Relaxed structures from a DFT study of B on C's site in SiC (P63mc)

They can include metastable forms and reference structures, such as a clean host or a free molecule. Learned potentials proposed many of the starting structures, and made any amorphous part.

A periodic cell (BC199Si200, charge +1, net moment 2 μB), relaxed in HSE06:
400
Lattice="15.3638 0 0 -7.6819 13.3055 0 0 0 20.1123" pbc="T T T"
B 0 0 1.825
C 3.082 0.008 1.881
C 6.148 0.004 1.883
C 9.216 0.004 1.883
C 12.282 0.008 1.881
C 1.547 2.666 1.881
C 4.61 2.662 1.886
C 7.682 2.662 1.885
C 10.753 2.662 1.886
C 13.817 2.666 1.881
C 0 5.323 1.885
C 3.077 5.323 1.883
C 6.146 5.322 1.885
C 9.218 5.322 1.885
C 12.287 5.323 1.883
C -1.537 7.984 1.885
C 1.536 7.984 1.885
C 4.611 7.98 1.883
C 7.682 7.982 1.886
C 10.753 7.98 1.883
C -3.073 10.645 1.885
C 0 10.645 1.885
C 3.073 10.645 1.885
C 6.147 10.633 1.881
C 9.217 10.633 1.881
Si 3.081 1.779 2.524
Si 6.148 1.777 2.516
Si 9.216 1.777 2.516
Si 12.282 1.779 2.524
Si 4.613 4.436 2.516
Si 7.682 4.436 2.515
Si 10.751 4.436 2.516
Si -1.539 4.453 2.521
Si 1.538 4.453 2.521
Si -3.069 7.099 2.518
Si 0 7.101 2.516
Si 3.069 7.099 2.518
Si 6.147 7.093 2.516
Si 9.217 7.093 2.516
Si -4.595 9.747 2.521
Si 4.595 9.747 2.521
Si 7.682 9.748 2.524
Si -1.533 9.756 2.516
Si 1.533 9.756 2.516
Si -3.056 12.412 2.521
Si 0 12.415 2.518
Si 3.056 12.412 2.521
Si 0 1.864 2.576
Si -6.068 12.374 2.576
Si 6.068 12.374 2.576
C 0 1.793 4.436
C 3.073 1.775 4.413
C 6.146 1.775 4.407
C 9.218 1.775 4.407
C 12.291 1.775 4.413
C -1.537 4.438 4.408
C 1.537 4.438 4.408
C 4.61 4.436 4.407
C 7.682 4.436 4.406
C 10.754 4.436 4.407
C -3.072 7.097 4.407
C 0 7.097 4.406
C 3.072 7.097 4.407
C 6.146 7.096 4.407
C 9.218 7.096 4.407
C -4.608 9.756 4.408
C -1.536 9.758 4.406
C 1.536 9.758 4.406
C 4.608 9.756 4.408
C 7.682 9.757 4.413
C -6.129 12.409 4.436
C -3.071 12.419 4.408
C 0 12.418 4.407
C 3.07 12.419 4.408
C 6.129 12.409 4.436
Si 0 0 5.037
Si 3.085 0.006 5.048
Si 6.149 0.003 5.033
Si 9.215 0.003 5.033
Si 12.278 0.006 5.048
Si 1.548 2.67 5.048
Si 4.614 2.664 5.034
Si 7.682 2.663 5.031
Si 10.75 2.664 5.034
Si 13.816 2.67 5.048
Si 0 5.325 5.034
Si 3.077 5.324 5.033
Si 6.147 5.322 5.031
Si 9.217 5.322 5.031
Si 12.287 5.324 5.033
Si -1.536 7.984 5.031
Si 1.536 7.984 5.031
Si 4.61 7.979 5.033
Si 7.682 7.979 5.034
Si 10.754 7.979 5.033
Si -3.071 10.644 5.034
Si 0 10.645 5.031
Si 3.07 10.644 5.034
Si 6.144 10.631 5.048
Si 9.22 10.631 5.048
C 0 0 6.915
C 3.076 0.002 6.924
C 6.146 0.001 6.915
C 9.218 0.001 6.915
C 12.288 0.002 6.924
C -1.539 2.664 6.924
C 1.539 2.664 6.924
C 4.61 2.662 6.917
C 7.682 2.662 6.915
C 10.753 2.662 6.917
C -3.073 5.323 6.915
C 0 5.323 6.916
C 3.073 5.323 6.915
C 6.146 5.322 6.915
C 9.218 5.322 6.915
C -4.609 7.983 6.915
C -1.536 7.984 6.914
C 1.536 7.984 6.914
C 4.609 7.983 6.915
C 7.682 7.982 6.917
C -6.145 10.641 6.924
C -3.073 10.645 6.916
C 0 10.645 6.914
C 3.072 10.645 6.916
C 6.145 10.641 6.924
Si 7.682 0.889 7.546
Si 6.147 3.549 7.546
Si 9.217 3.549 7.546
Si 0 3.551 7.55
Si -1.537 6.21 7.546
Si 1.537 6.21 7.546
Si 4.61 6.209 7.546
Si 7.682 6.208 7.546
Si 10.754 6.209 7.546
Si -3.073 8.87 7.546
Si 0 8.871 7.545
Si 3.072 8.87 7.546
Si -4.607 11.531 7.55
Si -1.535 11.532 7.546
Si 1.535 11.532 7.546
Si 4.607 11.531 7.55
Si 1.538 0.889 7.551
Si 4.613 0.89 7.55
Si 10.75 0.89 7.55
Si 13.825 0.889 7.551
Si 3.077 3.551 7.55
Si 12.287 3.551 7.55
Si 6.146 8.866 7.55
Si 9.218 8.866 7.55
Si 7.682 11.53 7.551
C 1.536 0.887 9.437
C 4.61 0.888 9.438
C 7.682 0.888 9.435
C 10.753 0.888 9.438
C 13.827 0.887 9.437
C 0 3.549 9.437
C 3.074 3.549 9.438
C 6.146 3.549 9.436
C 9.218 3.549 9.436
C 12.289 3.549 9.438
C -1.537 6.21 9.435
C 1.537 6.21 9.435
C 4.61 6.209 9.435
C 7.682 6.209 9.436
C 10.754 6.209 9.435
C -3.073 8.87 9.435
C 0 8.871 9.435
C 3.073 8.87 9.435
C 6.146 8.869 9.438
C 9.218 8.869 9.438
C -4.609 11.531 9.437
C -1.536 11.532 9.435
C 1.536 11.532 9.435
C 4.608 11.531 9.437
C 7.682 11.532 9.437
Si 0 0 10.058
Si 3.074 0 10.058
Si 6.147 0 10.058
Si 9.217 0 10.058
Si 12.29 0 10.058
Si -1.537 2.663 10.058
Si 1.537 2.663 10.058
Si 4.611 2.662 10.059
Si 7.682 2.662 10.058
Si 10.753 2.662 10.059
Si -3.073 5.324 10.058
Si 0 5.324 10.057
Si 3.073 5.324 10.058
Si 6.146 5.322 10.058
Si 9.218 5.322 10.058
Si -4.609 7.983 10.058
Si -1.536 7.984 10.057
Si 1.536 7.984 10.057
Si 4.609 7.983 10.058
Si 7.682 7.982 10.059
Si -6.145 10.644 10.058
Si -3.072 10.644 10.057
Si 0 10.645 10.057
Si 3.071 10.644 10.057
Si 6.145 10.644 10.058
C 0 0 11.941
C 3.074 0 11.941
C 6.146 0.001 11.942
C 9.217 0.001 11.942
C 12.29 0 11.941
C -1.537 2.662 11.941
C 1.537 2.662 11.941
C 4.61 2.662 11.943
C 7.682 2.662 11.943
C 10.754 2.662 11.943
C -3.073 5.323 11.942
C 0 5.324 11.941
C 3.073 5.323 11.942
C 6.146 5.323 11.943
C 9.218 5.323 11.943
C -4.609 7.983 11.942
C -1.536 7.984 11.942
C 1.536 7.984 11.942
C 4.609 7.983 11.942
C 7.682 7.983 11.943
C -6.145 10.644 11.941
C -3.072 10.644 11.941
C 0 10.645 11.942
C 3.072 10.644 11.941
C 6.145 10.644 11.941
Si 0 1.775 12.567
Si 3.074 1.775 12.568
Si 6.146 1.774 12.571
Si 9.218 1.774 12.571
Si 12.29 1.775 12.568
Si -1.537 4.437 12.568
Si 1.536 4.437 12.568
Si 4.609 4.436 12.571
Si 7.682 4.436 12.571
Si 10.754 4.436 12.571
Si -3.073 7.097 12.57
Si 0 7.097 12.57
Si 3.072 7.097 12.57
Si 6.145 7.096 12.571
Si 9.218 7.096 12.571
Si -4.608 9.757 12.568
Si -1.536 9.757 12.57
Si 1.536 9.757 12.57
Si 4.608 9.757 12.568
Si 7.682 9.757 12.568
Si -6.145 12.418 12.567
Si -3.071 12.418 12.568
Si 0 12.418 12.57
Si 3.071 12.418 12.568
Si 6.145 12.418 12.567
C 0 1.776 14.456
C 3.073 1.775 14.459
C 6.146 1.774 14.462
C 9.218 1.774 14.462
C 12.29 1.775 14.459
C -1.537 4.438 14.458
C 1.536 4.438 14.458
C 4.609 4.436 14.462
C 7.682 4.436 14.463
C 10.755 4.436 14.462
C -3.072 7.097 14.462
C 0 7.097 14.462
C 3.072 7.097 14.462
C 6.145 7.096 14.462
C 9.218 7.096 14.462
C -4.607 9.756 14.458
C -1.536 9.757 14.462
C 1.536 9.757 14.462
C 4.607 9.756 14.458
C 7.682 9.757 14.459
C -6.145 12.418 14.456
C -3.07 12.417 14.458
C 0 12.418 14.462
C 3.07 12.417 14.458
C 6.144 12.418 14.456
Si 0 0 15.071
Si 3.076 -0.001 15.073
Si 6.146 0 15.081
Si 9.218 0 15.081
Si 12.288 -0.001 15.073
Si -1.537 2.665 15.073
Si 1.536 2.665 15.073
Si 4.609 2.662 15.08
Si 7.682 2.662 15.082
Si 10.754 2.662 15.08
Si -3.073 5.323 15.081
Si 0 5.324 15.079
Si 3.073 5.323 15.081
Si 6.146 5.323 15.082
Si 9.218 5.323 15.082
Si -4.609 7.983 15.081
Si -1.536 7.984 15.082
Si 1.536 7.984 15.082
Si 4.608 7.983 15.081
Si 7.682 7.983 15.08
Si -6.143 10.643 15.073
Si -3.072 10.644 15.08
Si 0 10.645 15.082
Si 3.072 10.644 15.08
Si 6.143 10.643 15.073
C 0 0 16.957
C 6.146 0 16.969
C 9.217 0 16.969
C -1.537 2.667 16.957
C 1.537 2.667 16.957
C 4.609 2.662 16.968
C 7.682 2.662 16.969
C 10.754 2.662 16.968
C -3.073 5.323 16.969
C 0 5.324 16.968
C 3.073 5.323 16.969
C 6.146 5.323 16.969
C 9.218 5.322 16.969
C -4.609 7.983 16.969
C -1.536 7.984 16.969
C 1.536 7.984 16.969
C 4.608 7.983 16.969
C 7.682 7.983 16.968
C -6.141 10.641 16.957
C -3.072 10.644 16.968
C 0 10.645 16.969
C 3.072 10.644 16.968
C 6.141 10.641 16.957
C -4.604 13.303 16.957
C 4.604 13.303 16.957
Si 1.545 0.893 17.567
Si 4.61 0.887 17.592
Si 7.682 0.888 17.595
Si 10.753 0.887 17.592
Si 13.818 0.893 17.567
Si 0 3.549 17.588
Si 3.073 3.549 17.592
Si 6.146 3.549 17.596
Si 9.218 3.549 17.596
Si 12.29 3.549 17.592
Si -1.536 6.21 17.595
Si 1.536 6.21 17.595
Si 4.609 6.209 17.595
Si 7.682 6.209 17.596
Si 10.754 6.209 17.595
Si -3.072 8.87 17.595
Si 0 8.871 17.596
Si 3.072 8.87 17.595
Si 6.145 8.87 17.592
Si 9.219 8.87 17.592
Si -4.609 11.531 17.588
Si -1.536 11.532 17.595
Si 1.536 11.532 17.595
Si 4.608 11.531 17.588
Si 7.682 11.521 17.567
C 1.554 0.898 19.448
C 13.809 0.898 19.448
C 7.682 11.511 19.448
C 4.609 0.887 19.488
C 7.682 0.888 19.489
C 10.754 0.887 19.488
C 0 3.548 19.486
C 3.072 3.549 19.488
C 6.145 3.548 19.49
C 9.219 3.548 19.49
C 12.291 3.549 19.488
C -1.536 6.21 19.489
C 1.536 6.21 19.489
C 4.609 6.209 19.489
C 7.682 6.21 19.49
C 10.754 6.209 19.489
C -3.073 8.871 19.489
C 0 8.871 19.49
C 3.072 8.871 19.489
C 6.145 8.871 19.488
C 9.219 8.871 19.488
C -4.61 11.532 19.486
C -1.537 11.532 19.489
C 1.536 11.532 19.489
C 4.609 11.532 19.486
Si 0 0 20.008
Si 3.07 0 20.096
Si 6.146 0 20.106
Si 9.217 0 20.106
Si 12.294 0 20.096
Si -1.535 2.659 20.096
Si 1.535 2.659 20.096
Si 4.609 2.661 20.108
Si 7.682 2.662 20.109
Si 10.755 2.661 20.108
Si -3.073 5.324 20.106
Si 0 5.323 20.106
Si 3.073 5.324 20.106
Si 6.145 5.323 20.109
Si 9.218 5.323 20.109
Si -4.608 7.983 20.106
Si -1.536 7.984 20.108
Si 1.536 7.984 20.108
Si 4.608 7.983 20.106
Si 7.682 7.984 20.108
Si -6.147 10.647 20.096
Si -3.072 10.644 20.106
Si 0 10.644 20.108
Si 3.072 10.644 20.106
Si 6.146 10.647 20.096

A periodic cell (BC199Si200, net moment 1 μB), relaxed in HSE06:
400
Lattice="15.3638 0 0 -7.6819 13.3055 0 0 0 20.1123" pbc="T T T"
Si 3.07 0 -0.002
Si 4.61 2.66 -0.002
Si 0.001 5.325 -0.002
Si 3.073 5.324 -0.001
Si 1.535 7.988 -0.001
Si 10.753 7.982 -0.002
Si -3.075 10.644 -0.001
Si 9.217 10.645 -0.001
C 0.009 0.003 1.885
C 3.059 0 1.885
C 12.328 0.01 1.886
C 7.683 2.646 1.882
C -1.526 2.667 1.885
C 1.54 2.665 1.885
C 4.61 2.661 1.886
C 10.776 2.673 1.884
C -3.068 5.324 1.884
C 0.004 5.326 1.885
C 3.074 5.325 1.886
C 6.145 5.319 1.884
C 9.22 5.318 1.885
C -1.543 7.975 1.885
C 1.536 7.99 1.887
C 4.608 7.985 1.884
C 7.681 7.982 1.885
C 10.751 7.98 1.886
C -3.083 10.64 1.886
C -0.024 10.618 1.885
C 6.147 10.647 1.886
C 9.215 10.643 1.886
C 3.068 10.652 1.884
C -1.583 13.301 1.885
B 1.508 13.265 1.856
Si 0.006 1.777 2.514
Si 3.072 1.773 2.514
Si 6.141 1.762 2.518
Si 12.309 1.78 2.519
Si -1.53 4.439 2.514
Si 1.538 4.438 2.514
Si 4.608 4.433 2.515
Si 7.686 4.436 2.518
Si 10.764 4.445 2.517
Si -3.075 7.095 2.515
Si 0 7.1 2.514
Si 3.07 7.099 2.515
Si 6.147 7.097 2.516
Si 9.217 7.095 2.515
Si -1.551 9.745 2.515
Si -4.615 9.754 2.514
Si 1.527 9.768 2.518
Si 4.614 9.762 2.518
Si 7.681 9.756 2.515
Si -6.148 12.418 2.515
Si -3.096 12.416 2.515
Si -0.063 12.398 2.538
Si 6.165 12.423 2.516
Si 9.252 1.828 2.558
Si 3.14 12.436 2.556
C 0.003 1.775 4.407
C 3.073 1.773 4.407
C 6.145 1.77 4.411
C 9.225 1.788 4.429
C 12.296 1.775 4.412
C -1.534 4.437 4.407
C 1.537 4.436 4.406
C 4.609 4.434 4.407
C 7.682 4.433 4.407
C 10.757 4.436 4.408
C -3.075 7.095 4.407
C 0 7.098 4.407
C 3.072 7.098 4.407
C 6.145 7.095 4.406
C 9.217 7.094 4.406
C -4.613 9.755 4.407
C -1.543 9.753 4.409
C 1.534 9.763 4.411
C 4.61 9.757 4.408
C 7.681 9.756 4.407
C -6.147 12.417 4.408
C -3.081 12.416 4.409
C -0.023 12.408 4.435
C 3.093 12.417 4.435
C 6.15 12.42 4.409
Si 0.003 0.001 5.031
Si 3.07 -0.001 5.03
Si 12.302 0.003 5.044
Si -1.531 2.664 5.031
Si 1.538 2.662 5.028
Si 4.609 2.66 5.029
Si 7.676 2.661 5.037
Si 10.765 2.665 5.042
Si -3.07 5.323 5.03
Si 0.002 5.324 5.028
Si 3.072 5.323 5.028
Si 6.144 5.321 5.028
Si 9.219 5.321 5.03
Si -1.538 7.982 5.03
Si 1.535 7.986 5.028
Si 4.608 7.983 5.028
Si 7.681 7.982 5.029
Si 10.753 7.982 5.028
Si -3.077 10.642 5.029
Si -0.009 10.64 5.038
Si 3.074 10.641 5.037
Si 6.146 10.645 5.03
Si 9.217 10.644 5.028
Si -1.547 13.3 5.04
Si 1.53 13.297 5.022
C 0.001 0.001 6.916
C 3.071 0 6.916
C 6.139 0.001 6.923
C 9.217 -0.001 6.913
C 12.296 0.003 6.925
C -1.534 2.663 6.916
C 1.537 2.662 6.914
C 4.608 2.661 6.915
C 7.68 2.661 6.919
C 10.759 2.662 6.922
C -3.072 5.322 6.915
C 0.001 5.323 6.914
C 3.073 5.323 6.914
C 6.145 5.321 6.914
C 9.218 5.321 6.914
C -1.537 7.982 6.915
C 1.536 7.983 6.915
C 4.609 7.983 6.914
C 7.681 7.983 6.914
C 10.754 7.982 6.914
C -6.147 10.644 6.914
C -3.075 10.643 6.915
C -0.003 10.64 6.922
C 3.073 10.642 6.92
C 6.145 10.645 6.915
Si 1.536 0.888 7.544
Si 4.606 0.888 7.547
Si 7.68 0.885 7.545
Si 10.754 0.886 7.545
Si 13.831 0.889 7.549
Si 0.002 3.55 7.544
Si 3.073 3.549 7.543
Si 6.143 3.548 7.545
Si 9.218 3.548 7.545
Si 12.294 3.549 7.548
Si -1.536 6.209 7.544
Si 1.537 6.21 7.543
Si 4.609 6.209 7.543
Si 7.682 6.209 7.543
Si 10.755 6.209 7.543
Si -3.074 8.869 7.543
Si -0.001 8.868 7.547
Si 3.072 8.869 7.546
Si 6.145 8.87 7.543
Si 9.218 8.87 7.543
Si -4.611 11.531 7.544
Si -1.539 11.53 7.546
Si 1.534 11.53 7.545
Si 4.61 11.531 7.546
Si 7.682 11.532 7.544
C 1.536 0.888 9.435
C 4.607 0.888 9.437
C 7.681 0.887 9.435
C 10.754 0.887 9.436
C 13.829 0.889 9.438
C 0.001 3.549 9.435
C 3.072 3.549 9.435
C 6.144 3.548 9.436
C 9.218 3.548 9.435
C 12.292 3.549 9.437
C -1.536 6.209 9.435
C 1.536 6.209 9.435
C 4.609 6.209 9.434
C 7.681 6.209 9.434
C 10.755 6.209 9.434
C -3.074 8.87 9.435
C -0.001 8.868 9.437
C 3.072 8.869 9.436
C 6.145 8.87 9.434
C 9.218 8.87 9.434
C -4.61 11.532 9.435
C -1.538 11.531 9.437
C 1.536 11.531 9.436
C 4.609 11.531 9.436
C 7.682 11.532 9.435
Si 0.001 0.001 10.057
Si 3.071 0 10.057
Si 6.144 0 10.056
Si 9.217 0 10.056
Si 12.291 0 10.056
Si -1.535 2.662 10.058
Si 1.536 2.662 10.057
Si 4.608 2.662 10.057
Si 7.681 2.661 10.055
Si 10.755 2.661 10.056
Si -3.072 5.323 10.057
Si 0 5.323 10.056
Si 3.072 5.323 10.056
Si 6.145 5.322 10.056
Si 9.218 5.322 10.055
Si -4.61 7.983 10.056
Si -1.537 7.982 10.057
Si 1.536 7.982 10.057
Si 4.609 7.983 10.056
Si 7.681 7.983 10.056
Si -6.146 10.644 10.056
Si -3.074 10.644 10.056
Si -0.001 10.643 10.056
Si 3.072 10.644 10.056
Si 6.146 10.644 10.056
C 0 0 11.942
C 3.071 0 11.942
C 6.144 0 11.941
C 9.218 0 11.94
C 12.291 0 11.941
C -1.536 2.662 11.942
C 1.536 2.662 11.942
C 4.608 2.662 11.942
C 7.681 2.662 11.94
C 10.755 2.662 11.94
C -3.073 5.323 11.941
C 0 5.323 11.942
C 3.073 5.323 11.942
C 6.145 5.323 11.941
C 9.218 5.323 11.94
C -4.61 7.983 11.941
C -1.537 7.983 11.942
C 1.536 7.983 11.942
C 4.609 7.983 11.941
C 7.681 7.983 11.941
C -6.146 10.644 11.942
C -3.074 10.644 11.941
C -0.001 10.644 11.941
C 3.073 10.644 11.941
C 6.146 10.644 11.941
Si 0 1.774 12.571
Si 3.072 1.774 12.571
Si 6.145 1.774 12.569
Si 9.218 1.774 12.567
Si 12.291 1.775 12.569
Si -1.536 4.436 12.571
Si 1.536 4.436 12.571
Si 4.609 4.436 12.57
Si 7.681 4.436 12.568
Si 10.754 4.436 12.568
Si -3.074 7.097 12.57
Si -0.001 7.097 12.571
Si 3.073 7.097 12.571
Si 6.145 7.096 12.57
Si 9.218 7.097 12.57
Si -4.61 9.757 12.57
Si -1.538 9.757 12.569
Si 1.536 9.757 12.569
Si 4.61 9.757 12.569
Si 7.682 9.757 12.57
Si -6.146 12.418 12.571
Si -3.074 12.418 12.568
Si -0.001 12.418 12.567
Si 3.073 12.419 12.568
Si 6.146 12.418 12.569
C 0 1.774 14.462
C 3.072 1.774 14.462
C 6.145 1.774 14.459
C 9.218 1.775 14.457
C 12.292 1.775 14.459
C -1.536 4.436 14.462
C 1.536 4.436 14.462
C 4.609 4.436 14.462
C 7.681 4.438 14.458
C 10.754 4.438 14.458
C -3.074 7.097 14.462
C -0.001 7.097 14.462
C 3.073 7.097 14.462
C 6.145 7.097 14.462
C 9.218 7.097 14.462
C -4.611 9.757 14.462
C -1.539 9.757 14.459
C 1.536 9.758 14.459
C 4.61 9.757 14.459
C 7.682 9.757 14.462
C -6.146 12.418 14.462
C -3.076 12.417 14.458
C -0.002 12.418 14.457
C 3.073 12.419 14.457
C 6.147 12.418 14.459
Si 0 0 15.082
Si 3.072 0 15.082
Si 9.218 0 15.076
Si 12.293 -0.001 15.077
Si -1.536 2.662 15.082
Si 1.536 2.662 15.083
Si 4.609 2.661 15.082
Si 7.682 2.664 15.076
Si 10.754 2.664 15.077
Si -3.073 5.323 15.082
Si 0 5.323 15.083
Si 3.073 5.323 15.083
Si 6.145 5.323 15.082
Si 9.218 5.323 15.081
Si -4.61 7.983 15.083
Si -1.538 7.984 15.082
Si 1.536 7.984 15.083
Si 4.609 7.984 15.083
Si 7.681 7.984 15.083
Si -6.146 10.644 15.083
Si -3.074 10.644 15.082
Si -0.003 10.644 15.077
Si 3.074 10.644 15.077
Si 6.145 10.645 15.082
Si -1.54 13.304 15.076
C 0 0 16.968
C 3.071 0 16.968
C 9.218 0.001 16.959
C 12.295 -0.001 16.959
C -1.536 2.662 16.968
C 1.537 2.662 16.969
C 4.609 2.662 16.968
C 7.681 2.665 16.959
C 10.755 2.666 16.959
C -3.073 5.323 16.968
C 0 5.323 16.969
C 3.073 5.323 16.97
C 6.145 5.323 16.969
C 9.218 5.323 16.968
C -4.61 7.983 16.969
C -1.538 7.983 16.968
C 1.536 7.985 16.969
C 4.609 7.984 16.969
C 7.681 7.983 16.97
C -6.147 10.644 16.969
C -3.075 10.644 16.968
C -0.006 10.642 16.959
C 3.076 10.643 16.96
C 6.145 10.645 16.969
C -1.543 13.303 16.958
Si 1.536 0.888 17.597
Si 4.608 0.887 17.596
Si 7.673 0.89 17.577
Si 10.761 0.891 17.579
Si 13.828 0.888 17.595
Si 0.001 3.549 17.597
Si 3.073 3.549 17.598
Si 6.146 3.548 17.596
Si 9.219 3.547 17.592
Si 12.291 3.549 17.595
Si -1.537 6.21 17.597
Si 1.537 6.211 17.598
Si 4.609 6.21 17.597
Si 7.682 6.209 17.597
Si 10.754 6.209 17.597
Si -3.074 8.87 17.598
Si -0.002 8.871 17.596
Si 3.072 8.873 17.596
Si 6.145 8.871 17.598
Si 9.218 8.871 17.598
Si -4.61 11.532 17.598
Si -1.538 11.532 17.594
Si 1.534 11.525 17.578
Si 4.608 11.534 17.594
Si 7.681 11.532 17.597
C 1.536 0.889 19.488
C 4.605 0.887 19.487
C 7.663 0.893 19.453
C 10.768 0.895 19.456
C 13.83 0.889 19.488
C 6.147 3.548 19.49
C 9.22 3.545 19.487
C 12.293 3.55 19.488
C 0.002 3.551 19.489
C 3.074 3.55 19.49
C -1.536 6.209 19.489
C 1.538 6.212 19.491
C 4.61 6.211 19.49
C 7.683 6.209 19.49
C 10.754 6.208 19.49
C -3.075 8.87 19.49
C -0.003 8.87 19.488
C 3.073 8.874 19.49
C 6.146 8.872 19.49
C 9.217 8.87 19.49
C -4.612 11.531 19.49
C -1.54 11.531 19.487
C 1.532 11.514 19.456
C 4.608 11.535 19.488
C 7.681 11.533 19.49
Si 9.215 0.003 20.046
Si 0.001 0.002 20.11
Si 6.143 -0.001 20.109
Si 12.29 0.005 20.106
Si -1.534 2.663 20.109
Si 1.538 2.663 20.11
Si 7.685 2.651 20.101
Si 10.757 2.656 20.102
Si -3.072 5.322 20.109
Si 6.146 5.321 20.108
Si 9.219 5.319 20.109
Si -1.538 7.983 20.11
Si 4.609 7.986 20.109
Si 7.681 7.983 20.11
Si -0.002 10.647 20.11
Si 6.144 10.647 20.11
Si 3.067 10.654 20.105
